Relaxed crystal structures

InSbTe3 (Pnma), relaxed in HSE06+D3:
{"group": "Pnma", "cell": {"a": 10.303, "b": 4.235, "c": 14.2}, "sites": [["In", "4c", 0.1504, 0.25, 0.0449], ["Sb", "4c", 0.0281, 0.25, 0.6405], ["Te", "4c", 0.0045, 0.25, 0.8753], ["Te", "4c", 0.1592, 0.25, 0.4647], ["Te", "4c", 0.303, 0.25, 0.212]]}

AlGe3Sb (Pnma), relaxed in HSE06+D3:
{"group": "Pnma", "cell": {"a": 20.652, "b": 4.097, "c": 5.795}, "sites": [["Ge", "4c", 0.001, 0.25, 0.1195], ["Ge", "4c", 0.0957, 0.25, 0.3745], ["Al", "4c", 0.1932, 0.25, 0.1321], ["Sb", "4c", 0.304, 0.25, 0.3572], ["Ge", "4c", 0.4101, 0.25, 0.1104]]}

GeSi4 (Pnma), relaxed in HSE06+D3:
{"group": "Pnma", "cell": {"a": 19.191, "b": 3.844, "c": 5.426}, "sites": [["Si", "4c", 0.9992, 0.25, 0.1225], ["Ge", "4c", 0.1002, 0.25, 0.3773], ["Si", "4c", 0.2014, 0.25, 0.1232], ["Si", "4c", 0.2995, 0.25, 0.3772], ["Si", "4c", 0.3995, 0.25, 0.1331]]}
